Relaxed crystal structures

Ag2ZnSiO4 (Pc), relaxed in r2SCAN:
{"group": "Pn", "cell": {"a": 6.963, "b": 5.454, "c": 5.467, "beta": 89.02}, "sites": [["Zn", "2a", 0.125, 0.8087, 0], ["Si", "2a", 0.3768, 0.3115, 0.0014], ["Ag", "2a", 0.6328, 0.8004, 0.0114], ["Ag", "2a", 0.868, 0.2981, -0.0044], ["O", "2a", 0.0637, 0.7932, 0.3492], ["O", "2a", 0.1841, 0.1537, 0.9339], ["O", "2a", 0.4142, 0.2893, 0.2945], ["O", "2a", 0.3438, 0.5985, 0.9251]]}

Ag2ZnSiO4 (I-4), relaxed in r2SCAN:
{"group": "I-4", "cell": {"a": 4.997, "c": 8.271}, "sites": [["Si", "2a", 0, 0, 0], ["Zn", "2c", 0, 0.5, 0.25], ["Ag", "2b", 0, 0, 0.5], ["Ag", "2d", 0, 0.5, 0.75], ["O", "8g", 0.152, 0.2227, 0.1124]]}

Zn2SnSiN4 (Pmn21), relaxed in r2SCAN:
{"group": "Pmn2_1", "cell": {"a": 6.348, "b": 5.623, "c": 5.256}, "sites": [["Zn", "4b", 0.2486, 0.3346, 0], ["Sn", "2a", 0.5, 0.8469, 0.0002], ["Si", "2a", 0, 0.8268, 0.0013], ["N", "4b", 0.2246, 0.6775, 0.8882], ["N", "2a", 0, 0.1228, 0.8934], ["N", "2a", 0.5, 0.1765, 0.8331]]}

ZnIn2SiN4 (Pc), relaxed in r2SCAN:
{"group": "Pn", "cell": {"a": 6.578, "b": 5.731, "c": 5.379, "beta": 90}, "sites": [["Zn", "2a", 0.125, 0.8257, 0], ["Si", "2a", 0.3731, 0.3254, 0.0017], ["In", "2a", 0.6203, 0.8369, -0.0008], ["In", "2a", 0.8743, 0.3497, -0.0011], ["N", "2a", 0.091, 0.8103, 0.3794], ["N", "2a", 0.1556, 0.1723, 0.8999], ["N", "2a", 0.3811, 0.3137, 0.3261], ["N", "2a", 0.3656, 0.6174, 0.9007]]}

HgZnSiO4 (I-4), relaxed in r2SCAN:
{"group": "I-4", "cell": {"a": 5.078, "c": 7.665}, "sites": [["Si", "2a", 0, 0, 0], ["Zn", "2c", 0, 0.5, 0.25], ["Hg", "2d", 0, 0.5, 0.75], ["O", "8g", 0.1616, 0.2131, 0.1184]]}

Ag2Zn2SiO5 (C2), relaxed in r2SCAN:
{"group": "I2", "cell": {"a": 6.956, "b": 4.67, "c": 7.929, "beta": 76.2}, "sites": [["Si", "2a", 0, 0, 0], ["Zn", "4c", 0.8046, 0.9983, 0.3943], ["Ag", "4c", 0.389, 0.0224, 0.1956], ["O", "4c", 0.1622, 0.2065, 0.0552], ["O", "4c", 0.8867, 0.794, 0.1626], ["O", "2b", 0, 0.1484, 0.5]]}

Ag2ZnSiO4 (P21/c), relaxed in r2SCAN:
{"group": "P2_1/n", "cell": {"a": 6.994, "b": 11.033, "c": 5.353, "beta": 87.64}, "sites": [["Si", "4e", 0.2087, 0.3954, 0.2878], ["Zn", "4e", 0.4701, 0.1557, 0.3055], ["Ag", "4e", 0.982, 0.1217, 0.252], ["Ag", "4e", 0.7039, 0.3935, 0.2823], ["O", "4e", 0.1865, 0.3913, 0.5933], ["O", "4e", 0.018, 0.3387, 0.1654], ["O", "4e", 0.3995, 0.3182, 0.1969], ["O", "4e", 0.2359, 0.5363, 0.1954]]}

Ag2ZnSiO4 (C2221), relaxed in r2SCAN:
{"group": "C222_1", "cell": {"a": 7.727, "b": 7.856, "c": 6.976}, "sites": [["Si", "4a", 0.304, 0, 0], ["Zn", "4b", 0, 0.1964, 0.25], ["Ag", "4a", 0.7222, 0, 0], ["Ag", "4b", 0, 0.7784, 0.25], ["O", "8c", 0.1845, 0.0328, 0.1899], ["O", "8c", 0.4275, 0.1657, 0.9631]]}

Na2ZnSiO4 (C2221), relaxed in r2SCAN:
{"group": "C222_1", "cell": {"a": 7.509, "b": 7.565, "c": 7.108}, "sites": [["Si", "4a", 0.311, 0, 0], ["Zn", "4b", 0, 0.1953, 0.25], ["Na", "4a", 0.7079, 0, 0], ["Na", "4b", 0, 0.797, 0.25], ["O", "8c", 0.1932, 0.0267, 0.1912], ["O", "8c", 0.4406, 0.1729, 0.9733]]}

Ag2ZnSiO4 (P21), relaxed in r2SCAN:
{"group": "P2_1", "cell": {"a": 5.614, "b": 6.949, "c": 5.384, "beta": 90.14}, "sites": [["Si", "2a", 0.293, 0, 0.3099], ["Zn", "2a", 0.2097, 0.249, 0.814], ["Ag", "2a", 0.7328, 0.0096, 0.708], ["Ag", "2a", 0.7691, 0.2346, 0.2152], ["O", "2a", 0.1978, 0.1961, 0.1739], ["O", "2a", 0.1257, 0.8156, 0.2377], ["O", "2a", 0.5653, 0.9567, 0.2193], ["O", "2a", 0.292, 0.0308, 0.6114]]}
